Relaxed point defects in W2NCl9 (P21/c)

Each is one defect in a periodic cell, named by the atoms that it adds and removes. Nearby atoms may have rearranged, and its site needn't be the most stable one. Unless it was free, the lattice is the bulk crystal's, which may come from another functional.

One interstitial Mg atom (Cl72MgN8W16, charge +2), loosely relaxed in r2SCAN+rVV10:
97
Lattice="-8.3727 0 8.3905 8.4784 0 8.3786 0 16.7468 0" pbc="T T T"
Cl 0.237 11.555 0.967
Cl 0.431 15.509 1.008
W 0.529 1.495 1.248
N 0.566 3.222 1.243
W 0.421 5.216 1.267
Cl 0.263 7.474 1.374
Cl -1.641 1.281 1.862
Cl -1.775 4.924 1.859
Cl 1.251 1.069 3.355
Cl 1.027 5.064 3.465
Cl 1.655 13.552 3.602
Cl 1.664 9.521 3.74
Cl -1.628 7.21 4.63
Cl -1.603 3.197 4.808
Cl -0.958 11.668 4.942
Cl -1.115 15.541 5.027
Cl -3.984 13.56 5.099
Cl -3.889 9.622 5.18
Cl 4.472 13.49 5.182
W -3.823 3.356 5.3
Cl 4.536 9.599 5.256
N -3.749 5.195 5.354
W -3.768 6.99 5.386
W 4.581 3.146 5.481
N 4.63 5.102 5.509
W 4.645 6.838 5.526
Cl 4.523 0.865 5.554
Cl -3.812 0.928 5.697
Cl -5.978 3.351 6.023
Cl -5.956 7.131 6.005
Cl 2.364 3.286 6.06
Cl 2.447 7.125 6.121
Cl -6.534 11.662 6.55
Cl 1.857 11.667 6.523
Cl 1.794 15.541 6.542
Cl -0.255 9.177 6.995
W -0.326 11.432 7.121
W -0.352 15.168 7.123
N -0.353 13.458 7.173
Cl -0.53 1.256 7.368
Cl -0.207 5.248 7.454
Cl -3.109 7.339 7.511
Cl 5.21 3.257 7.684
Cl -3.177 3.444 7.66
Cl 5.324 7.212 7.662
Cl -2.517 11.518 7.752
Cl 5.913 11.536 7.764
Cl -2.635 15.38 7.925
Cl 6.024 15.636 7.935
Mg -3.1 1.044 8.022
Cl 2.416 1.28 8.793
Cl -5.564 1.189 8.865
Cl 2.563 5.07 9.044
Cl -5.753 5.272 9.028
Cl 3.208 9.582 9.11
Cl 3.292 13.486 9.078
Cl -5.239 9.466 9.225
Cl -5.145 13.356 9.175
Cl 0.275 11.509 9.322
Cl 0.226 15.529 9.415
N 0.309 3.273 9.628
W 0.359 1.558 9.656
W 0.379 5.302 9.663
Cl 0.456 7.546 9.776
Cl -1.962 1.25 10.229
Cl -1.817 5.206 10.254
Cl 6.07 9.638 10.712
Cl 6.103 13.532 10.695
Cl -2.369 9.561 10.759
Cl -2.308 13.355 10.761
W 3.868 9.955 11.236
Cl -4.419 15.809 11.247
Cl 3.918 15.95 11.195
N 3.875 11.677 11.281
W 3.899 13.664 11.275
W -4.567 9.834 11.37
N -4.57 11.567 11.395
W -4.512 13.527 11.368
Cl 4.05 3.066 11.545
Cl 3.993 7.119 11.509
Cl -4.452 7.066 11.635
Cl -4.392 3.26 11.664
Cl 0.93 1.195 11.789
Cl 0.993 5.035 11.848
Cl 1.7 13.596 11.894
Cl 1.759 9.614 12.062
Cl -1.591 7.122 13.136
Cl -1.588 3.174 13.234
Cl -0.879 11.693 13.338
Cl -0.957 15.563 13.384
Cl 1.947 15.434 14.877
Cl -0.206 9.224 15.407
W -0.26 11.497 15.53
W -0.248 15.204 15.513
N -0.293 13.48 15.566
Cl 0.002 1.289 15.743
Cl -0.094 5.107 15.837

One interstitial Mg atom (Cl72MgN8W16), relaxed in r2SCAN+rVV10:
97
Lattice="-8.3727 0 8.3905 8.4784 0 8.3786 0 16.7468 0" pbc="T T T"
Cl 0.245 11.563 0.945
Cl 0.325 15.518 1.015
N 0.35 3.279 1.245
W 0.376 1.53 1.254
W 0.213 5.208 1.299
Cl 0.301 7.502 1.353
Cl -1.822 1.217 1.832
Cl -2.337 13.473 2.342
Cl 1.026 1.132 3.387
Cl 1.015 5.079 3.419
Cl 1.677 13.576 3.555
Cl 1.697 9.586 3.69
Cl -1.638 7.111 4.696
Cl -1.623 3.207 4.814
Cl -0.928 11.694 4.931
Cl -1.006 15.571 4.987
Cl -3.94 13.578 5.146
Cl 4.486 13.559 5.133
Cl -3.851 9.604 5.214
Cl 4.543 9.612 5.218
W -3.857 3.163 5.282
N -3.81 5.089 5.403
W -3.793 6.838 5.434
Cl -3.859 0.868 5.466
N 4.653 5.098 5.475
W 4.645 6.85 5.475
Cl 4.545 0.869 5.6
W 4.636 3.175 5.6
Cl 2.393 3.309 6.017
Cl -5.986 7.141 6.015
Cl -5.984 3.27 6.078
Cl 2.44 7.119 6.053
Cl 1.898 11.654 6.528
Cl 1.852 15.513 6.545
Cl -0.269 9.23 7.015
W -0.306 11.509 7.127
W -0.345 15.211 7.13
N -0.335 13.48 7.162
Cl -0.24 1.264 7.358
Cl -0.234 5.213 7.48
Cl -3.124 7.222 7.585
Cl 5.29 7.247 7.622
Cl -3.076 3.132 7.67
Cl 5.918 11.559 7.744
Cl 5.237 3.251 7.76
Cl -2.51 11.548 7.752
Cl -2.484 15.526 7.887
Cl 5.948 15.524 7.884
Cl 2.597 1.245 8.892
Cl -5.832 1.264 8.893
Cl -5.759 5.308 8.934
Cl 2.703 5.193 8.998
Cl -5.115 13.412 9.121
Cl 3.308 13.418 9.116
Cl -5.196 9.539 9.179
Cl 3.228 9.554 9.175
Cl 0.298 11.554 9.335
Cl 0.371 15.508 9.411
W 0.446 1.531 9.631
N 0.432 3.278 9.614
Mg -3.831 4.164 9.631
W 0.55 5.214 9.612
Cl 0.453 7.499 9.784
Cl -1.751 1.212 10.243
Cl 6.532 5.145 10.251
Cl -1.845 5.256 10.332
Cl -2.339 9.589 10.743
Cl 6.096 9.606 10.716
Cl -2.287 13.465 10.721
Cl -4.455 15.885 11.192
Cl 3.963 15.889 11.174
W -4.536 9.906 11.321
W 3.903 9.912 11.315
N 3.911 11.641 11.347
W -4.493 13.612 11.316
W 3.934 13.615 11.314
N -4.527 11.634 11.351
Cl 4.023 3.16 11.498
Cl 3.989 7.106 11.534
Cl -4.485 3.036 11.593
Cl -4.454 7.088 11.585
Cl 1.105 1.172 11.778
Cl 1.003 5.03 11.844
Cl 1.731 13.569 11.944
Cl 1.766 9.603 12.088
Cl -1.588 7.157 13.122
Cl -1.617 3.169 13.167
Cl -0.876 11.7 13.31
Cl -0.958 15.586 13.364
Cl 1.953 11.656 14.911
Cl 1.905 15.531 14.918
Cl -0.218 9.241 15.393
W -0.253 11.516 15.507
N -0.278 13.489 15.535
W -0.29 15.219 15.502
Cl -0.2 1.285 15.742
Cl -0.11 5.173 15.826

One interstitial Mg atom (Cl72MgN8W16, charge +1, atomic moments summing to 1 μB), loosely relaxed in r2SCAN+rVV10:
97
Lattice="-8.3727 0 8.3905 8.4784 0 8.3786 0 16.7468 0" pbc="T T T"
Cl 0.24 11.556 0.965
Cl 0.416 15.491 1.014
N 0.576 3.223 1.242
W 0.534 1.498 1.253
W 0.42 5.22 1.269
Cl 0.248 7.48 1.38
Cl -1.634 1.283 1.864
Cl -1.767 4.919 1.862
Cl 1.244 1.072 3.368
Cl 1.028 5.065 3.466
Cl 1.655 13.547 3.603
Cl 1.665 9.514 3.749
Cl -1.631 7.244 4.602
Cl -1.592 3.194 4.836
Cl -0.962 11.667 4.939
Cl -1.107 15.538 5.03
Cl -3.978 13.561 5.105
Cl -3.891 9.676 5.169
Cl 4.472 13.481 5.184
W -3.822 3.367 5.319
N -3.771 5.214 5.311
Cl 4.536 9.602 5.259
W -3.771 6.993 5.377
Cl 4.519 0.86 5.549
W 4.582 3.144 5.484
N 4.633 5.101 5.515
W 4.648 6.837 5.535
Cl -3.819 0.88 5.68
Cl -5.966 7.185 5.993
Cl -5.978 3.335 6.065
Cl 2.366 3.285 6.059
Cl 2.452 7.127 6.127
Cl -6.535 11.664 6.548
Cl 1.853 11.656 6.524
Cl 1.798 15.529 6.545
Cl -0.273 9.179 6.999
W -0.337 11.426 7.12
W -0.355 15.164 7.127
N -0.357 13.452 7.172
Cl -0.505 1.241 7.364
Cl -0.199 5.251 7.461
Cl -3.087 7.323 7.535
Cl 5.208 3.246 7.685
Cl -3.166 3.449 7.703
Cl 5.327 7.213 7.669
Cl -2.528 11.516 7.751
Cl 5.913 11.536 7.761
Cl -2.623 15.381 7.934
Cl 6.015 15.632 7.931
Mg -3.104 1.078 7.957
Cl 2.423 1.277 8.805
Cl -5.577 1.148 8.882
Cl -5.76 5.297 9.029
Cl 2.572 5.076 9.052
Cl 3.212 9.593 9.104
Cl 3.293 13.471 9.073
Cl -5.242 9.453 9.233
Cl -5.145 13.357 9.172
Cl 0.269 11.51 9.321
Cl 0.242 15.512 9.417
N 0.309 3.272 9.624
W 0.359 1.558 9.653
W 0.389 5.299 9.665
Cl 0.47 7.548 9.779
Cl -1.96 1.23 10.207
Cl -1.81 5.224 10.252
Cl 6.079 9.675 10.686
Cl 6.114 13.521 10.697
Cl -2.371 9.56 10.764
Cl -2.308 13.344 10.76
W 3.874 9.941 11.246
Cl 3.918 15.927 11.18
N 3.879 11.674 11.282
W 3.904 13.642 11.277
Cl -4.416 15.799 11.253
W -4.569 9.826 11.369
N -4.573 11.561 11.393
W -4.512 13.517 11.367
Cl 4.03 3.053 11.525
Cl 3.97 7.196 11.458
Cl -4.448 7.068 11.643
Cl -4.385 3.264 11.665
Cl 0.927 1.199 11.786
Cl 0.997 5.027 11.847
Cl 1.7 13.585 11.899
Cl 1.74 9.658 12.039
Cl -1.59 7.125 13.144
Cl -1.588 3.169 13.239
Cl -0.88 11.692 13.335
Cl -0.961 15.565 13.387
Cl 1.94 15.429 14.882
Cl -0.208 9.229 15.409
W -0.259 11.5 15.528
W -0.252 15.205 15.518
N -0.298 13.479 15.566
Cl -0.002 1.276 15.748
Cl -0.09 5.11 15.838
